Relaxed structures from a DFT study of an adatom of Hf on free-standing monolayer InSe

They can include metastable forms and reference structures, such as a clean host or a free molecule. Learned potentials proposed many of the starting structures, and made any amorphous part.

A slab (HfIn72Se72), relaxed in HSE06:
145
Lattice="24.2335 0 0 -12.1167 20.9868 0 0 0 21" pbc="T T F"
Se 9.846 19.676 7.443
Se -0.054 2.526 7.474
Se -9.968 19.688 7.505
Se 8.069 2.325 7.935
Se 12.101 2.329 7.917
Se 16.133 2.337 7.875
Se 20.179 2.336 7.883
Se 6.046 5.826 7.939
Se 10.084 5.822 7.926
Se 14.124 5.83 7.905
Se 18.165 5.838 7.882
Se -2.025 5.868 7.937
Se -4.041 9.337 7.9
Se 0.004 9.317 7.924
Se 4.024 9.294 7.94
Se 8.067 9.314 7.918
Se 12.111 9.317 7.906
Se 16.155 9.327 7.908
Se -6.052 12.819 7.9
Se -2.022 12.822 7.917
Se 2.01 12.811 7.917
Se 6.039 12.8 7.896
Se 10.091 12.803 7.876
Se 14.138 12.812 7.883
Se -8.054 16.302 7.938
Se -4.044 16.328 7.92
Se -0.015 16.32 7.916
Se 4.009 16.304 7.879
Se 8.046 16.281 7.877
Se 12.115 16.309 7.887
Se -2.05 19.822 7.934
Se 1.989 19.816 7.895
Se 6.005 19.813 7.876
Se 4.046 2.332 7.965
Se 2.015 5.751 7.997
Se -6.114 19.847 7.985
In 11.976 20.929 8.368
In -1.949 3.465 9.03
In 10.071 17.548 9.011
In -10.094 17.566 9.045
In 8.115 20.934 9.009
In 16.119 0.009 9.135
In 18.148 3.506 9.125
In 8.067 13.955 9.135
In 12.111 13.964 9.127
In 6.028 17.471 9.114
In -8.306 20.973 9.15
In 1.885 3.274 9.157
In 6.067 3.502 9.202
In 10.085 3.491 9.183
In 14.124 3.497 9.156
In 0.028 6.987 9.192
In 4.014 6.959 9.209
In 8.065 6.988 9.184
In 12.106 6.989 9.166
In 16.148 6.993 9.153
In 20.171 7.011 9.157
In -6.056 10.495 9.16
In -2.017 10.486 9.166
In 2.015 10.483 9.183
In 6.043 10.475 9.168
In 10.09 10.482 9.156
In 14.13 10.488 9.153
In -4.042 13.994 9.165
In -0.004 13.988 9.169
In 4.031 13.982 9.154
In 16.157 13.964 9.156
In -6.049 17.511 9.188
In -2.03 17.489 9.179
In 2.009 17.486 9.153
In -4.075 20.984 9.202
In -0.021 20.982 9.167
In 1.005 0.588 10.73
In 20.244 0.007 11.828
In 10.128 17.526 11.83
In 16.156 0.012 11.929
In -2.001 3.495 11.867
In 18.147 3.516 11.919
In 20.175 7.012 11.948
In 8.089 13.985 11.929
In 12.119 13.957 11.921
In 16.162 13.964 11.947
In -10.089 17.505 11.881
In 6.063 17.491 11.906
In 6.083 3.512 11.995
In 10.097 3.496 11.983
In 14.134 3.499 11.956
In 1.996 3.604 11.994
In 0.028 7.029 11.989
In 4.048 7.027 12.007
In 8.076 6.996 11.984
In 12.113 6.993 11.965
In 16.152 6.994 11.953
In -6.055 10.494 11.96
In -2.018 10.499 11.965
In 2.022 10.504 11.983
In 6.066 10.511 11.967
In 10.098 10.491 11.956
In 14.133 10.489 11.953
In -4.034 13.991 11.965
In 0.006 13.995 11.968
In 4.048 14.001 11.955
In -6.019 17.497 11.984
In -2.01 17.487 11.98
In 2.033 17.492 11.954
In -8.027 20.926 11.99
In -4.009 20.981 11.999
In 0.018 20.984 11.965
Se 20.21 2.319 13.096
Se 12.111 16.34 13.102
Se 8.125 16.353 13.116
Se 6.109 19.846 13.116
Se 4.013 2.321 13.159
Se 12.129 2.33 13.221
Se 16.165 2.333 13.201
Se -2.033 5.81 13.151
Se 10.103 5.832 13.232
Se 14.138 5.828 13.213
Se 18.171 5.822 13.208
Se -4.04 9.329 13.221
Se 8.083 9.339 13.222
Se 12.117 9.328 13.213
Se 16.154 9.326 13.206
Se -0.008 9.357 13.244
Se 4.056 9.369 13.243
Se -6.056 12.822 13.221
Se -2.016 12.829 13.22
Se 2.033 12.844 13.222
Se 10.103 12.832 13.202
Se 14.129 12.824 13.208
Se 6.076 12.852 13.211
Se -8.096 16.316 13.155
Se -4.019 16.304 13.241
Se 0.021 16.327 13.22
Se 4.066 16.339 13.201
Se -1.98 19.816 13.239
Se 2.05 19.823 13.21
Hf 0.106 0.046 13.319
Se 8.089 2.332 13.255
Se 6.066 5.838 13.257
Se 2.035 5.944 13.321
Se -5.968 19.787 13.298
Se 9.994 19.759 13.34
Se -0.045 2.59 13.532
Se -9.878 19.641 13.557

A slab (HfIn72Se72, charge -2), relaxed in HSE06:
145
Lattice="24.2335 0 0 -12.1167 20.9868 0 0 0 21" pbc="T T F"
Se -0.236 2.476 7.14
Se -10.089 19.546 7.144
Se 9.789 19.643 7.505
Se 20.148 2.348 8.003
Se 7.999 16.238 8.006
Se 12.109 16.275 8.005
Se 5.945 19.795 8.005
Se 16.099 2.339 8.068
Se 4.091 2.363 8.077
Se 14.106 5.827 8.142
Se 18.161 5.846 8.068
Se -4.036 9.331 8.12
Se 12.1 9.303 8.142
Se 16.155 9.327 8.123
Se -6.054 12.827 8.12
Se 6.007 12.751 8.12
Se 10.075 12.773 8.068
Se 14.144 12.806 8.068
Se 3.966 16.281 8.083
Se 1.929 19.813 8.12
In 12.063 20.957 8.097
Se 12.058 2.332 8.179
Se 10.049 5.802 8.214
Se -1.983 5.87 8.168
Se 0.011 9.276 8.211
Se 8.048 9.277 8.179
Se -2.029 12.82 8.154
Se 1.99 12.781 8.168
Se -8.025 16.336 8.17
Se -0.054 16.321 8.168
Se -4.079 16.359 8.213
Se 8.002 2.309 8.341
Se 1.978 5.667 8.278
Se 6.001 5.776 8.34
Se 3.995 9.203 8.268
Se -2.149 19.845 8.269
Se -6.221 19.868 8.28
In -1.807 3.341 9.027
In -10.127 17.752 9.029
In 10.059 17.544 9.071
In 8.106 20.927 9.07
In 16.098 0 9.31
In 1.773 3.084 9.256
In 18.156 3.494 9.287
In 8.049 13.942 9.31
In 12.104 13.977 9.287
In 6.016 17.465 9.259
In -8.561 20.983 9.258
In 14.107 3.485 9.383
In 12.085 6.977 9.414
In 16.156 6.987 9.36
In 20.192 6.98 9.356
In 6.018 10.433 9.425
In -6.049 10.499 9.372
In -2.016 10.475 9.4
In 10.072 10.474 9.383
In 14.128 10.498 9.36
In -4.054 14.004 9.4
In -0.017 13.982 9.412
In 4.016 13.965 9.375
In 16.141 13.997 9.357
In 1.985 17.482 9.375
In -0.073 20.982 9.426
In 10.047 3.473 9.493
In 0.051 6.932 9.512
In 8.032 6.964 9.493
In 2.008 10.455 9.464
In -2.058 17.498 9.465
In -6.089 17.567 9.514
In 5.914 3.415 9.611
In 3.931 6.846 9.596
In -4.223 20.969 9.597
In 0.985 0.571 10.539
In 20.267 0.025 11.88
In -1.78 3.401 11.913
In 10.155 17.539 11.881
In -10.062 17.745 11.915
In 16.189 0.015 12.103
In 18.211 3.513 12.075
In -4.008 6.98 12.143
In -8.076 14.026 12.145
In 8.107 14.013 12.103
In 12.148 14.015 12.076
In 6.09 17.508 12.051
In 12.156 0.001 12.22
In 4.416 0.118 12.241
In 14.165 3.494 12.183
In 2.317 3.764 12.239
In 12.118 6.997 12.211
In 16.18 6.991 12.16
In -6.043 10.502 12.172
In -2.01 10.5 12.195
In 6.078 10.527 12.219
In 10.108 10.52 12.183
In 14.144 10.517 12.16
In -4.029 13.996 12.196
In 0.011 13.997 12.211
In 4.06 14.011 12.174
In 2.047 17.498 12.175
In 10.11 3.491 12.286
In 0.115 6.998 12.321
In 8.078 7.01 12.285
In 2.026 10.509 12.263
In -2.002 17.487 12.264
In -5.999 17.587 12.323
In 6.007 3.467 12.426
In 3.983 7.017 12.403
In -4.048 20.928 12.405
Se 20.317 2.323 13.147
Se 12.17 16.433 13.149
Hf 0.212 0.124 13.184
Se 8.171 16.397 13.246
Se 6.169 19.865 13.246
Se -2.007 5.713 13.289
Se -8.173 16.393 13.291
Se 10.091 19.818 13.294
Se 16.227 2.332 13.381
Se 14.167 5.833 13.43
Se 18.199 5.807 13.396
Se -4.038 9.308 13.425
Se 16.16 9.33 13.408
Se 12.135 9.353 13.43
Se -6.075 12.836 13.426
Se 6.109 12.894 13.423
Se 10.132 12.887 13.381
Se 14.128 12.857 13.397
Se 4.109 16.364 13.39
Se 2.105 19.83 13.423
Se 12.184 2.332 13.485
Se 10.132 5.85 13.515
Se -0.024 9.386 13.504
Se 4.081 9.433 13.531
Se 8.111 9.385 13.485
Se -2.014 12.828 13.456
Se 2.05 12.874 13.468
Se -4 16.273 13.505
Se 0.058 16.324 13.469
Se -1.906 19.805 13.532
Se 8.139 2.333 13.578
Se 6.09 5.881 13.578
Se 0.08 2.587 13.702
Se -9.84 19.763 13.703
Se 4.102 2.365 13.809
Se 2.021 6.097 13.858
Se -5.825 19.688 13.86

A slab (HfIn72Se72, charge -2), relaxed in HSE06:
145
Lattice="24.2335 0 0 -12.1167 20.9868 0 0 0 21" pbc="T T F"
Se -10.091 19.54 7.139
Se -0.229 2.475 7.156
Se 9.787 19.642 7.501
Se 20.148 2.348 8.006
Se 7.997 16.235 7.998
Se 12.104 16.271 7.999
Se 5.942 19.795 7.997
Se 16.096 2.339 8.064
Se 4.087 2.358 8.075
Se 14.105 5.827 8.141
Se 18.16 5.846 8.068
Se -4.039 9.328 8.12
Se 12.099 9.301 8.141
Se 16.153 9.326 8.123
Se 6.003 12.746 8.112
Se -6.057 12.824 8.118
Se 10.073 12.77 8.065
Se 14.142 12.803 8.067
Se 3.961 16.278 8.074
Se 1.923 19.812 8.113
In 12.062 20.947 8.106
Se 12.055 2.331 8.176
Se 10.047 5.8 8.212
Se -1.986 5.868 8.169
Se 0.007 9.271 8.21
Se 8.047 9.275 8.176
Se -2.033 12.816 8.152
Se 1.986 12.776 8.162
Se -8.027 16.333 8.171
Se -0.059 16.317 8.162
Se -4.083 16.355 8.21
Se 8.004 2.305 8.332
Se 1.976 5.66 8.273
Se 6 5.778 8.328
Se 3.991 9.199 8.266
Se -2.153 19.843 8.266
Se -6.22 19.863 8.269
In -1.811 3.342 9.033
In -10.133 17.748 9.028
In 10.056 17.541 9.066
In 8.103 20.923 9.068
In 6.012 17.462 9.248
In -8.562 20.971 9.247
In 1.769 3.073 9.261
In 18.152 3.494 9.285
In 8.045 13.938 9.302
In 12.101 13.975 9.284
In 3.977 20.984 9.302
In 14.104 3.485 9.38
In 12.083 6.976 9.413
In 16.154 6.986 9.361
In 20.19 6.979 9.357
In 6.015 10.43 9.42
In -6.051 10.498 9.373
In -2.019 10.471 9.399
In 10.07 10.472 9.381
In 14.126 10.497 9.361
In -4.057 14 9.399
In -0.02 13.979 9.407
In 4.012 13.962 9.366
In 16.139 13.994 9.357
In 1.981 17.48 9.366
In -0.076 20.98 9.421
In 10.045 3.472 9.49
In 0.052 6.926 9.51
In 8.029 6.962 9.488
In 2.003 10.452 9.46
In -2.062 17.495 9.46
In -6.091 17.565 9.512
In 5.918 3.417 9.595
In 3.928 6.84 9.588
In -4.227 20.966 9.59
In 0.996 0.555 10.544
In 20.261 0.023 11.878
In -1.787 3.397 11.918
In 10.148 17.536 11.876
In -10.062 17.745 11.914
In 6.086 17.504 12.04
In 16.182 0.012 12.094
In 18.207 3.51 12.073
In -4.009 6.978 12.145
In -8.078 14.026 12.144
In 8.103 14.01 12.095
In 12.144 14.014 12.073
In 12.151 -0.001 12.215
In 4.397 0.09 12.234
In 14.159 3.493 12.18
In 2.252 3.767 12.238
In 12.115 6.995 12.211
In 16.176 6.99 12.16
In -6.046 10.5 12.173
In -2.013 10.498 12.195
In 6.074 10.523 12.214
In 10.104 10.518 12.18
In 14.142 10.515 12.16
In -4.032 13.994 12.195
In 0.008 13.995 12.207
In 4.056 14.008 12.166
In 2.043 17.495 12.166
In 10.101 3.489 12.283
In 0.112 6.994 12.319
In 8.073 7.008 12.281
In 2.023 10.507 12.259
In -2.007 17.485 12.259
In -6.005 17.588 12.322
In 5.998 3.468 12.409
In 3.979 7.015 12.397
In -4.055 20.928 12.4
Se 20.309 2.32 13.15
Se 12.166 16.433 13.143
Hf 0.208 0.109 13.178
Se 8.164 16.393 13.239
Se 6.162 19.86 13.237
Se -2.008 5.711 13.292
Se -8.175 16.39 13.292
Se 10.081 19.811 13.294
Se 16.221 2.328 13.375
Se 14.164 5.831 13.43
Se 18.195 5.803 13.394
Se -4.04 9.306 13.427
Se 16.156 9.328 13.409
Se 12.131 9.352 13.429
Se -6.077 12.834 13.426
Se 6.104 12.892 13.414
Se 10.127 12.886 13.376
Se 14.124 12.857 13.395
Se 4.106 16.362 13.38
Se 2.1 19.827 13.416
Se 12.177 2.33 13.481
Se 10.127 5.848 13.512
Se -0.027 9.383 13.501
Se 4.078 9.429 13.526
Se 8.107 9.383 13.481
Se -2.017 12.827 13.454
Se 2.047 12.873 13.463
Se -4.005 16.273 13.501
Se 0.054 16.323 13.463
Se -1.913 19.805 13.524
Se 8.126 2.334 13.572
Se 6.084 5.876 13.57
Se 0.064 2.57 13.712
Se -9.844 19.755 13.718
Se 4.075 2.367 13.761
Se 2.02 6.097 13.86
Se -5.828 19.689 13.861

A slab (HfIn72Se72, charge +2), relaxed in rev-vdW-DF2:
145
Lattice="24.2958 0 0 -12.1479 21.0408 0 0 0 21" pbc="T T F"
Se -9.966 19.782 7.349
Se 9.958 19.777 7.341
Se 0 2.517 7.351
Se 4.056 2.343 7.707
Se 8.105 2.343 7.684
Se 12.146 2.335 7.699
Se 16.187 2.342 7.68
Se 20.237 2.349 7.692
Se 6.082 5.848 7.683
Se 10.125 5.846 7.694
Se 14.169 5.846 7.692
Se -2.032 5.863 7.714
Se 2.032 5.859 7.719
Se 18.212 5.851 7.677
Se 12.147 9.347 7.692
Se -4.048 9.357 7.692
Se 0 9.365 7.685
Se 4.048 9.354 7.696
Se 8.096 9.351 7.698
Se 16.199 9.352 7.695
Se 10.122 12.847 7.679
Se 14.174 12.846 7.676
Se -6.068 12.856 7.692
Se -2.024 12.858 7.702
Se 2.024 12.857 7.703
Se 6.068 12.853 7.695
Se -8.085 16.348 7.711
Se 8.08 16.342 7.7
Se -4.037 16.358 7.685
Se -0.001 16.365 7.703
Se 4.034 16.356 7.684
Se 12.152 16.351 7.689
Se -6.057 19.871 7.717
Se -2.022 19.869 7.697
Se 2.018 19.869 7.696
Se 6.045 19.867 7.701
In 12.139 21.034 8.144
In -1.977 3.489 8.879
In 1.974 3.486 8.888
In -10.114 17.582 8.874
In 10.111 17.573 8.861
In -8.14 21.008 8.885
In 8.127 21.011 8.862
In 8.129 0.019 8.99
In 12.146 0.001 8.993
In 16.164 0.018 8.985
In 6.113 3.53 8.98
In 10.131 3.515 8.988
In 14.163 3.515 8.986
In 18.181 3.532 8.972
In 4.082 7.03 8.989
In 8.109 7.016 8.988
In 12.147 7.013 8.988
In 16.185 7.017 8.984
In 20.213 7.032 8.984
In 0 7.052 8.983
In -6.074 10.52 8.988
In -2.026 10.524 8.99
In 2.025 10.524 8.993
In 6.074 10.518 8.992
In 10.125 10.507 8.985
In 14.17 10.508 8.983
In -4.046 14.024 8.99
In 0 14.027 8.995
In 4.045 14.023 8.991
In 8.097 13.989 8.984
In 12.149 13.979 8.97
In 16.197 13.988 8.983
In -6.041 17.515 8.982
In -2.021 17.532 8.993
In 2.019 17.532 8.992
In 6.041 17.515 8.974
In 0.035 0.027 10.911
In 4.101 0.031 11.729
In 20.182 0.046 11.701
In 2.075 3.535 11.733
In 22.217 3.535 11.723
In 10.131 17.455 11.699
In 14.169 17.47 11.718
In 8.137 0.02 11.793
In 12.149 0.001 11.803
In 16.164 0.019 11.79
In 6.137 3.544 11.786
In 10.136 3.516 11.799
In 14.16 3.516 11.797
In 18.159 3.546 11.778
In 0 7.046 11.781
In 4.086 7.037 11.792
In 8.113 7.02 11.798
In 12.148 7.013 11.797
In 16.182 7.02 11.795
In 20.21 7.037 11.787
In -6.074 10.52 11.798
In -2.023 10.524 11.8
In 2.024 10.524 11.802
In 6.075 10.521 11.802
In 10.125 10.505 11.796
In 14.171 10.505 11.794
In -4.046 14.027 11.8
In 0.001 14.028 11.802
In 4.048 14.028 11.801
In 8.098 13.989 11.789
In 12.15 13.953 11.776
In 16.199 13.984 11.786
In -6.047 17.518 11.78
In -2.022 17.532 11.803
In 2.024 17.532 11.801
In 6.051 17.521 11.773
Se 4.053 2.34 13.029
Se 20.242 2.339 13.021
Se -2.033 5.829 13.036
Se 2.031 5.831 13.041
Se -8.118 16.368 13.036
Se 8.122 16.376 13.035
Se 12.147 16.361 13.019
Se -6.084 19.884 13.041
Se 6.095 19.886 13.036
Se 8.107 2.343 13.102
Se 12.149 2.337 13.093
Se 16.192 2.343 13.096
Se 6.082 5.85 13.102
Se 10.126 5.847 13.094
Se 14.17 5.846 13.092
Se 18.213 5.849 13.097
Se 0 9.35 13.102
Se 12.148 9.349 13.091
Se -4.048 9.352 13.095
Se 4.048 9.354 13.099
Se 8.098 9.353 13.092
Se 16.198 9.352 13.089
Se 14.172 12.849 13.096
Se -6.073 12.86 13.095
Se -2.026 12.858 13.093
Se 2.027 12.859 13.094
Se 6.075 12.863 13.096
Se 10.125 12.851 13.095
Se -4.052 16.366 13.102
Se 0.002 16.367 13.094
Se 4.057 16.37 13.098
Se -2.024 19.87 13.099
Se 2.029 19.871 13.097
Se 10.021 19.813 13.225
Se -0.002 2.52 13.315
Se -9.975 19.784 13.301
Hf 0.022 0.017 13.659

A slab (HfIn72Se72, charge +1, net moment 1 μB), relaxed in rev-vdW-DF2:
145
Lattice="24.2958 0 0 -12.1479 21.0408 0 0 0 21" pbc="T T F"
Se 0.006 2.4 6.986
Se 20.243 2.4 6.987
Se -10.012 19.788 6.974
Se 5.964 19.788 6.975
Se 10.125 19.794 6.988
Se 4.074 2.343 7.127
Se 16.172 2.343 7.124
Se -2.023 5.878 7.143
Se -6.037 19.851 7.129
Se -2.025 19.863 7.15
Se 1.988 19.851 7.128
Se 8.105 2.342 7.162
Se 12.141 2.342 7.161
Se 2.041 5.876 7.176
Se 6.086 5.862 7.184
Se 10.123 5.861 7.192
Se 14.161 5.862 7.181
Se 18.206 5.876 7.173
Se -4.054 9.362 7.181
Se 0.007 9.361 7.182
Se 4.067 9.369 7.207
Se 8.106 9.372 7.223
Se 12.14 9.373 7.222
Se 16.18 9.369 7.205
Se -2.024 12.847 7.183
Se -6.084 12.851 7.195
Se 2.036 12.851 7.196
Se 6.103 12.887 7.227
Se 10.123 12.879 7.229
Se 14.144 12.887 7.226
Se -8.092 16.333 7.155
Se -4.043 16.344 7.159
Se -0.006 16.343 7.159
Se 4.044 16.333 7.156
Se 8.196 16.434 7.391
Se 12.052 16.433 7.389
In -12.074 21.016 8.092
In 8.028 21.016 8.091
In -2.023 3.501 8.315
In 2.018 3.494 8.338
In 18.229 3.494 8.334
In 6.092 3.516 8.45
In 14.155 3.516 8.447
In -6.067 17.517 8.435
In -2.024 17.526 8.445
In 2.019 17.517 8.436
In -8.085 21.012 8.366
In -4.039 21.035 8.442
In -0.01 21.035 8.441
In 4.035 21.013 8.365
In 10.123 3.514 8.462
In -4.051 7.031 8.454
In 0.003 7.031 8.456
In 4.076 7.032 8.484
In 8.106 7.028 8.493
In 12.14 7.028 8.491
In 16.171 7.032 8.481
In -2.024 10.521 8.477
In 2.031 10.523 8.489
In 6.086 10.545 8.511
In 10.123 10.545 8.523
In 14.161 10.545 8.509
In 18.217 10.523 8.487
In -8.1 14.026 8.495
In -4.049 14.019 8.471
In 0.001 14.019 8.471
In 4.051 14.026 8.496
In -10.075 17.544 8.454
In 6.027 17.543 8.456
In 8.119 14.03 8.557
In 12.128 14.03 8.556
In 10.125 17.739 8.736
In 8.171 20.798 10.87
In 12.07 20.799 10.87
In -2.023 3.578 11.133
In 2.126 3.504 11.162
In 18.118 3.507 11.157
In -6.068 17.52 11.245
In 2.018 17.52 11.245
In -8.117 21.009 11.173
In -4.051 21.032 11.248
In 0.001 21.032 11.247
In 4.066 21.01 11.172
In 6.094 3.506 11.259
In 10.123 3.507 11.27
In 14.153 3.506 11.256
In 0.008 7.016 11.261
In 4.064 7.01 11.293
In 8.103 7.018 11.301
In 12.144 7.018 11.299
In 16.182 7.01 11.289
In 20.238 7.016 11.258
In -2.025 10.51 11.286
In 2.026 10.516 11.296
In 6.078 10.534 11.321
In 10.124 10.539 11.334
In 14.169 10.534 11.319
In 18.221 10.516 11.294
In -8.1 14.027 11.303
In -4.048 14.02 11.278
In -0.001 14.02 11.279
In 4.051 14.027 11.305
In -10.085 17.528 11.26
In -2.025 17.527 11.252
In 6.036 17.527 11.262
In 8.122 14.039 11.355
In 12.125 14.038 11.353
In 10.124 17.883 11.675
Se -10.209 19.927 12.425
Se 6.157 19.927 12.427
Se -0.069 2.246 12.502
Se 20.315 2.244 12.496
Se 4.04 2.295 12.509
Se 16.206 2.297 12.507
Se -2.026 5.808 12.537
Se 2.008 5.777 12.533
Se 18.238 5.777 12.531
Se -6.104 19.874 12.509
Se -2.025 19.868 12.541
Se 2.054 19.874 12.509
Se 8.096 2.324 12.552
Se 12.151 2.324 12.551
Se 6.074 5.824 12.578
Se 10.124 5.833 12.581
Se 14.174 5.824 12.576
Se -4.048 9.325 12.576
Se -0.002 9.325 12.577
Se 4.042 9.336 12.592
Se 8.096 9.347 12.605
Se 12.152 9.346 12.604
Se 16.205 9.335 12.59
Se -2.025 12.846 12.571
Se -6.067 12.852 12.581
Se 2.018 12.852 12.582
Se 6.068 12.872 12.617
Se 14.179 12.871 12.615
Se -8.079 16.378 12.576
Se -4.047 16.367 12.551
Se -0.002 16.367 12.551
Se 4.029 16.378 12.578
Se 8.063 16.414 12.593
Se 12.185 16.413 12.591
Se 10.124 12.86 12.666
Hf 22.271 0.516 12.917
Se 10.129 19.38 14.026

A slab (HfIn72Se72), relaxed in rev-vdW-DF2:
145
Lattice="24.2958 0 0 -12.1479 21.0408 0 0 0 21" pbc="T T F"
Se -10.011 19.787 6.831
Se 5.959 19.787 6.83
Se 0.009 2.385 6.862
Se 20.235 2.386 6.859
Se 10.122 19.864 6.919
Se 4.073 2.347 7.002
Se 8.107 2.349 7.025
Se 12.139 2.35 7.026
Se 16.173 2.347 7.002
Se -2.025 5.849 7.032
Se -8.092 16.333 7.036
Se -4.041 16.333 7.032
Se -0.009 16.333 7.031
Se 4.041 16.333 7.036
Se -6.026 19.845 6.986
Se 1.975 19.846 6.986
Se -2.025 19.857 7.006
Se 2.045 5.87 7.054
Se 6.089 5.873 7.059
Se 10.123 5.877 7.07
Se 14.157 5.873 7.06
Se 18.2 5.869 7.055
Se -4.056 9.346 7.061
Se 0.005 9.346 7.061
Se 4.073 9.372 7.093
Se 8.111 9.392 7.111
Se 12.136 9.391 7.111
Se 16.173 9.372 7.094
Se -6.084 12.841 7.071
Se -2.025 12.832 7.06
Se 2.034 12.842 7.07
Se 6.111 12.901 7.118
Se 10.123 12.909 7.128
Se 14.135 12.901 7.118
Se 8.197 16.463 7.258
Se 12.048 16.464 7.258
In -12.043 21.026 8.06
In 7.99 21.027 8.057
In 2 3.481 8.222
In 18.245 3.481 8.223
In 22.269 3.456 8.205
In -8.089 21 8.218
In 4.038 21 8.218
In 6.088 3.518 8.315
In 10.123 3.522 8.328
In 14.158 3.518 8.316
In -4.049 7.009 8.335
In -0.002 7.009 8.334
In -4.05 14.009 8.344
In 0 14.01 8.344
In -6.067 17.517 8.304
In -2.025 17.523 8.311
In 2.017 17.518 8.304
In -10.083 17.562 8.332
In 6.033 17.563 8.332
In -4.037 21.037 8.297
In -0.013 21.037 8.298
In 4.071 7.029 8.364
In 8.105 7.043 8.371
In 12.142 7.042 8.371
In 16.175 7.029 8.365
In -2.025 10.504 8.354
In 2.026 10.515 8.366
In 18.22 10.514 8.367
In 6.086 10.562 8.398
In 10.123 10.576 8.412
In 14.159 10.561 8.399
In -8.097 14.028 8.373
In 4.047 14.028 8.372
In 8.118 14.084 8.447
In 12.127 14.084 8.447
In 10.122 17.785 8.657
In 8.079 20.686 10.827
In 12.168 20.683 10.83
In 2.064 3.426 11.046
In 18.184 3.425 11.047
In 22.271 3.484 11.029
In -8.059 21.001 11.023
In 4.01 21 11.024
In 6.088 3.512 11.121
In 10.123 3.518 11.135
In 14.158 3.511 11.122
In 0.003 6.975 11.137
In 20.244 6.974 11.138
In -10.075 17.533 11.145
In -6.058 17.518 11.113
In -2.025 17.523 11.118
In 2.008 17.518 11.113
In 6.026 17.533 11.145
In -4.032 21.034 11.101
In -0.017 21.034 11.102
In 4.051 6.992 11.171
In 8.101 7.037 11.178
In 12.145 7.037 11.179
In 16.195 6.992 11.172
In -2.025 10.483 11.162
In 2.019 10.499 11.172
In 18.227 10.498 11.173
In 6.08 10.557 11.207
In 10.123 10.583 11.222
In 14.166 10.557 11.207
In -8.092 14.021 11.179
In -4.047 14.004 11.151
In -0.003 14.004 11.151
In 4.042 14.022 11.178
In 8.133 14.135 11.248
In 12.113 14.135 11.247
In 10.124 18.192 11.598
Se -0.081 2.187 12.411
Se 20.329 2.189 12.415
Se 4.054 2.288 12.363
Se 8.099 2.327 12.408
Se 12.147 2.327 12.409
Se 16.193 2.287 12.363
Se 2.006 5.737 12.398
Se 18.241 5.737 12.398
Se -2.024 5.758 12.4
Se 6.079 5.827 12.449
Se -0.003 9.296 12.45
Se -2.025 12.825 12.442
Se -8.058 16.365 12.446
Se -4.039 16.354 12.417
Se -0.01 16.353 12.417
Se 4.01 16.366 12.446
Se -10.057 19.905 12.351
Se -6.054 19.87 12.376
Se -2.025 19.864 12.406
Se 2.004 19.87 12.376
Se 6.009 19.906 12.35
Se 10.123 5.843 12.451
Se 14.167 5.827 12.451
Se -4.046 9.296 12.45
Se 4.044 9.331 12.462
Se 16.202 9.331 12.463
Se 8.1 9.366 12.485
Se 12.146 9.366 12.486
Se -6.061 12.836 12.457
Se 2.012 12.836 12.457
Se 6.079 12.903 12.488
Se 10.123 12.907 12.544
Se 14.167 12.903 12.488
Se 8.099 16.514 12.462
Se 12.148 16.514 12.463
Hf 22.27 0.339 12.722
Se 10.119 19.443 14.17
